Relaxed structures from a DFT study of AlH3(NMe3) adsorbed on bare NiAl(110)

They can include metastable forms and reference structures, such as a clean host or a free molecule. Learned potentials proposed many of the starting structures, and made any amorphous part.

A slab (Al33C3H12NNi32), relaxed in r2SCAN+rVV10 with the first 32 atoms held:
81
Lattice="11.4299 0 0 -5.7149 8.0822 0 0 0 27" pbc="T T F"
Al 1.429 0 5
Al 4.286 0 5
Al 7.144 0 5
Al 10.001 0 5
Ni 0 2.021 5
Ni 2.857 2.021 5
Ni 5.715 2.021 5
Ni 8.572 2.021 5
Al -1.429 4.041 5
Al 1.429 4.041 5
Al 4.286 4.041 5
Al 7.144 4.041 5
Ni -2.857 6.062 5
Ni 0 6.062 5
Ni 2.857 6.062 5
Ni 5.715 6.062 5
Ni 0 0 7.021
Ni 2.857 0 7.021
Ni 5.715 0 7.021
Ni 8.572 0 7.021
Al -1.429 2.021 7.021
Al 1.429 2.021 7.021
Al 4.286 2.021 7.021
Al 7.144 2.021 7.021
Ni -2.857 4.041 7.021
Ni 0 4.041 7.021
Ni 2.857 4.041 7.021
Ni 5.715 4.041 7.021
Al -4.286 6.062 7.021
Al -1.429 6.062 7.021
Al 1.429 6.062 7.021
Al 4.286 6.062 7.021
Al 1.433 0.009 9.016
Al 4.287 0.01 9.031
Al 7.139 0.01 9.018
Al 10.001 0.011 9.028
Ni 0.001 2.033 9.012
Ni 2.857 2.044 9.026
Ni 5.716 2.046 9.036
Ni 8.572 2.031 9.014
Al -1.429 4.045 9.025
Ni 2.845 6.047 9.043
Ni 5.726 6.046 9.032
Ni -2.849 6.065 9.009
Ni -0.009 6.066 9.012
Al 1.445 4.048 9.079
Al 4.286 4.048 9.093
Al 7.128 4.046 9.079
Ni 0.025 0.024 10.936
Ni 2.84 0.014 10.94
Ni 5.725 0.015 10.938
Ni 8.556 0.021 10.934
Ni -2.811 4.055 10.942
Ni -0.045 4.051 10.941
Al 4.293 6.153 11.026
Al 1.419 2.027 11.112
Al 4.283 1.969 11.062
Al 7.159 2.017 11.119
Al 9.998 2.017 11.149
Al -4.254 6.101 11.1
Al 1.392 6.11 11.107
Ni 2.853 4.115 11.198
Ni 5.719 4.086 11.201
Al -1.426 6.093 11.152
H 6.059 4.166 12.695
H 2.528 4.297 12.69
Al 4.282 3.914 13.129
H 3.405 6.955 13.835
H 5.173 6.955 13.766
H 4.25 2.646 14.105
C 4.311 6.702 14.385
N 4.325 5.257 14.701
H 6.426 5.218 14.867
H 2.237 5.179 14.981
H 4.348 7.283 15.313
C 3.143 4.945 15.539
C 5.556 4.953 15.467
H 5.585 3.887 15.689
H 3.15 3.885 15.789
H 5.565 5.529 16.397
H 3.172 5.545 16.454

A slab (Al33C3H12NNi32), relaxed in r2SCAN+rVV10 with the first 32 atoms held:
81
Lattice="11.4299 0 0 -5.7149 8.0822 0 0 0 27" pbc="T T F"
Al 1.429 0 5
Al 4.286 0 5
Al 7.144 0 5
Al 10.001 0 5
Ni 0 2.021 5
Ni 2.857 2.021 5
Ni 5.715 2.021 5
Ni 8.572 2.021 5
Al -1.429 4.041 5
Al 1.429 4.041 5
Al 4.286 4.041 5
Al 7.144 4.041 5
Ni -2.857 6.062 5
Ni 0 6.062 5
Ni 2.857 6.062 5
Ni 5.715 6.062 5
Ni 0 0 7.021
Ni 2.857 0 7.021
Ni 5.715 0 7.021
Ni 8.572 0 7.021
Al -1.429 2.021 7.021
Al 1.429 2.021 7.021
Al 4.286 2.021 7.021
Al 7.144 2.021 7.021
Ni -2.857 4.041 7.021
Ni 0 4.041 7.021
Ni 2.857 4.041 7.021
Ni 5.715 4.041 7.021
Al -4.286 6.062 7.021
Al -1.429 6.062 7.021
Al 1.429 6.062 7.021
Al 4.286 6.062 7.021
Ni -0.003 1.996 9.04
Ni 2.859 1.997 9.03
Ni 5.716 2.011 9.013
Ni 8.571 2.014 9.016
Al -1.427 4.034 9.021
Al 1.428 4.031 9.031
Al 4.284 4.034 9.018
Al 7.144 4.034 9.029
Ni -2.849 6.08 9.043
Ni 0.01 6.058 9.01
Ni 2.848 6.06 9.007
Ni 5.707 6.078 9.033
Al 1.429 8.079 9.024
Al -4.288 8.078 9.092
Al -1.443 8.077 9.074
Al 4.301 8.079 9.078
Ni -0.009 4.029 10.939
Ni 2.876 4.031 10.94
Ni 5.696 4.023 10.94
Ni 8.582 4.025 10.943
Ni 0.044 8.075 10.94
Ni 2.811 8.072 10.941
Al 7.139 5.978 11.036
Al 4.298 2.02 11.111
Al 9.983 2.032 11.119
Al 1.433 2.076 11.069
Al -1.392 6.017 11.098
Al 4.252 6.03 11.087
Al 7.146 2.027 11.152
Al 1.426 6.034 11.152
Ni -2.852 8.016 11.185
Ni 5.709 8.055 11.201
H -2.504 7.894 12.673
H 5.365 8.043 12.698
Al 1.438 0.083 13.136
H 6.083 5.164 13.626
H -2.965 5.36 13.821
H 1.526 1.351 14.102
C 5.957 5.766 14.527
H 5.016 6.31 14.46
C -3.081 5.959 14.725
N -4.349 6.726 14.656
H -2.241 6.648 14.809
H 5.939 5.105 15.399
H -3.1 5.297 15.597
C -4.523 7.462 15.931
H -5.446 8.039 15.894
H 2.022 0.068 16.072
H -4.566 6.747 16.758

A slab (Al33C3H12NNi32), relaxed in r2SCAN+rVV10 with the first 32 atoms held:
81
Lattice="11.4299 0 0 -5.7149 8.0822 0 0 0 27" pbc="T T F"
Al 1.429 0 5
Al 4.286 0 5
Al 7.144 0 5
Al 10.001 0 5
Ni 0 2.021 5
Ni 2.857 2.021 5
Ni 5.715 2.021 5
Ni 8.572 2.021 5
Al -1.429 4.041 5
Al 1.429 4.041 5
Al 4.286 4.041 5
Al 7.144 4.041 5
Ni -2.857 6.062 5
Ni 0 6.062 5
Ni 2.857 6.062 5
Ni 5.715 6.062 5
Ni 0 0 7.021
Ni 2.857 0 7.021
Ni 5.715 0 7.021
Ni 8.572 0 7.021
Al -1.429 2.021 7.021
Al 1.429 2.021 7.021
Al 4.286 2.021 7.021
Al 7.144 2.021 7.021
Ni -2.857 4.041 7.021
Ni 0 4.041 7.021
Ni 2.857 4.041 7.021
Ni 5.715 4.041 7.021
Al -4.286 6.062 7.021
Al -1.429 6.062 7.021
Al 1.429 6.062 7.021
Al 4.286 6.062 7.021
Al 1.428 0.002 9.018
Al 4.287 0.007 9.038
Ni 2.867 2.027 9.008
Ni 5.717 2.02 9.013
Ni 8.558 2.022 8.999
Al -1.42 4.033 9.048
Al 4.3 4.042 9.032
Al 7.142 4.046 9.042
Ni 2.862 6.053 9.003
Ni 5.723 6.069 9.018
Al 1.426 8.073 9.017
Al 4.285 8.078 9.034
Ni 0.001 2.037 9.059
Al 1.417 4.038 9.055
Ni -0.033 6.042 9.077
Ni -2.842 6.061 9.051
Ni 2.837 0.014 10.926
Ni 5.74 0.014 10.928
Ni 2.9 4.049 10.926
Ni -5.706 8.075 10.938
Ni 2.834 8.064 10.942
Ni -2.834 4.019 10.953
Ni 5.715 4.039 10.958
Al 9.957 1.949 11.079
Al 1.461 1.991 11.102
Al 4.287 2.015 11.145
Al 7.139 2.021 11.139
Ni -0.017 3.977 11.11
Al 1.442 6.067 11.06
Al 4.293 6.069 11.135
Al 7.14 6.056 11.135
Al -1.451 6.136 11.228
H 0.352 3.494 12.505
H -1.492 6.012 13.033
Al -1.211 4.331 13.171
H 1.872 5.052 13.788
H -2.217 3.512 14.096
H 0.892 6.512 14.054
C 1.225 5.572 14.496
H 1.15 2.938 14.604
N 0.055 4.727 14.803
C 0.516 3.431 15.342
H 1.79 5.781 15.411
H -1.098 6.372 15.427
H -0.349 2.802 15.551
C -0.776 5.408 15.819
H -1.652 4.798 16.033
H 1.09 3.588 16.261
H -0.196 5.561 16.735

A slab (Al33C3H12NNi32), relaxed in rev-vdW-DF2 with the first 32 atoms held:
81
Lattice="11.5225 0 0 -5.7612 8.1476 0 0 0 27.2187" pbc="T T F"
Al 1.441 0 5.04
Al 4.321 0 5.04
Al 7.202 0 5.04
Al 10.082 0 5.04
Ni 0 2.037 5.04
Ni 2.88 2.037 5.04
Ni 5.761 2.037 5.04
Ni 8.641 2.037 5.04
Al -1.441 4.074 5.04
Al 1.441 4.074 5.04
Al 4.321 4.074 5.04
Al 7.202 4.074 5.04
Ni -2.88 6.111 5.04
Ni 0 6.111 5.04
Ni 2.88 6.111 5.04
Ni 5.761 6.111 5.04
Ni 0 0 7.078
Ni 2.88 0 7.078
Ni 5.761 0 7.078
Ni 8.641 0 7.078
Al -1.441 2.037 7.078
Al 1.441 2.037 7.078
Al 4.321 2.037 7.078
Al 7.202 2.037 7.078
Ni -2.88 4.074 7.078
Ni 0 4.074 7.078
Ni 2.88 4.074 7.078
Ni 5.761 4.074 7.078
Al -4.321 6.111 7.078
Al -1.441 6.111 7.078
Al 1.441 6.111 7.078
Al 4.321 6.111 7.078
Al 1.445 0.009 9.09
Al 4.322 0.007 9.105
Al 7.197 0.009 9.093
Al 10.082 0.013 9.101
Ni 0.002 2.049 9.08
Ni 8.639 2.047 9.083
Ni 2.882 2.062 9.095
Ni 5.761 2.063 9.105
Al -1.441 4.077 9.099
Ni -2.873 6.113 9.078
Ni -0.008 6.115 9.081
Ni 2.868 6.093 9.114
Ni 5.773 6.093 9.103
Al 1.457 4.081 9.155
Al 4.322 4.08 9.172
Al 7.184 4.078 9.159
Ni 0.026 0.028 11.026
Ni 2.862 0.013 11.032
Ni 5.771 0.016 11.03
Ni 8.625 0.024 11.026
Ni -2.834 4.087 11.035
Ni -0.046 4.083 11.033
Al 4.327 6.208 11.116
Al 1.431 2.046 11.212
Al 4.318 1.982 11.153
Al 7.216 2.035 11.222
Al -4.286 6.149 11.199
Al 1.401 6.16 11.207
Al 10.078 2.034 11.251
Ni 5.762 4.122 11.3
Ni 2.877 4.152 11.286
Al -1.437 6.141 11.255
H 6.072 4.215 12.826
H 2.567 4.345 12.803
Al 4.307 3.935 13.244
H 5.339 6.94 13.914
H 3.559 7.039 13.882
H 4.25 2.664 14.227
C 4.425 6.744 14.491
N 4.339 5.303 14.833
H 2.228 5.365 14.999
H 6.433 5.127 15.096
H 4.442 7.348 15.416
C 3.093 5.066 15.606
C 5.513 4.936 15.665
H 3.014 3.998 15.848
H 5.46 3.869 15.916
H 3.11 5.66 16.535
H 5.522 5.539 16.588

A slab (Al33C3H12NNi32), relaxed in vdW-DF2 with the first 32 atoms held:
81
Lattice="11.7522 0 0 -5.8761 8.3101 0 0 0 27.7614" pbc="T T F"
Al 1.469 0 5.141
Al 4.407 0 5.141
Al 7.346 0 5.141
Al 10.283 0 5.141
Ni 0 2.078 5.141
Ni 2.938 2.078 5.141
Ni 5.876 2.078 5.141
Ni 8.814 2.078 5.141
Al -1.469 4.155 5.141
Al 1.469 4.155 5.141
Al 4.407 4.155 5.141
Al 7.346 4.155 5.141
Ni -2.938 6.233 5.141
Ni 0 6.233 5.141
Ni 2.938 6.233 5.141
Ni 5.876 6.233 5.141
Ni 0 0 7.219
Ni 2.938 0 7.219
Ni 5.876 0 7.219
Ni 8.814 0 7.219
Al -1.469 2.078 7.219
Al 1.469 2.078 7.219
Al 4.407 2.078 7.219
Al 7.346 2.078 7.219
Ni -2.938 4.155 7.219
Ni 0 4.155 7.219
Ni 2.938 4.155 7.219
Ni 5.876 4.155 7.219
Al -4.407 6.233 7.219
Al -1.469 6.233 7.219
Al 1.469 6.233 7.219
Al 4.407 6.233 7.219
Ni 0.008 2.091 9.246
Ni 8.805 2.088 9.248
Ni -2.935 6.228 9.243
Ni -0.002 6.23 9.245
Al 1.474 0.007 9.281
Al 4.408 -0.001 9.295
Al 7.34 0.007 9.284
Al 10.282 0.019 9.288
Ni 2.945 2.102 9.26
Ni 5.871 2.101 9.268
Al -1.47 4.156 9.292
Ni 2.929 6.209 9.281
Ni 5.884 6.208 9.269
Al 1.498 4.159 9.369
Al 4.408 4.158 9.397
Al 7.315 4.155 9.372
Ni 0.024 0.026 11.26
Ni 2.923 0.013 11.266
Ni 5.884 0.015 11.264
Ni 8.8 0.022 11.26
Ni -2.891 4.166 11.274
Ni -0.046 4.16 11.272
Al 4.413 6.337 11.323
Al 4.407 2.023 11.367
Al 1.454 2.083 11.438
Al 7.365 2.073 11.448
Al -4.365 6.272 11.424
Al 1.422 6.281 11.43
Al 10.278 2.073 11.485
Al -1.464 6.261 11.487
Ni 2.944 4.231 11.593
Ni 5.871 4.207 11.604
H 6.051 4.326 13.198
H 2.765 4.407 13.179
Al 4.396 3.941 13.633
H 5.413 6.97 14.323
H 3.642 7.063 14.288
H 4.354 2.667 14.58
C 4.504 6.788 14.895
N 4.42 5.331 15.264
H 2.301 5.379 15.443
H 6.521 5.159 15.546
H 4.517 7.402 15.802
C 5.61 4.98 16.116
C 3.16 5.104 16.055
H 3.089 4.05 16.32
H 5.557 3.928 16.39
H 5.618 5.598 17.02
H 3.173 5.714 16.963
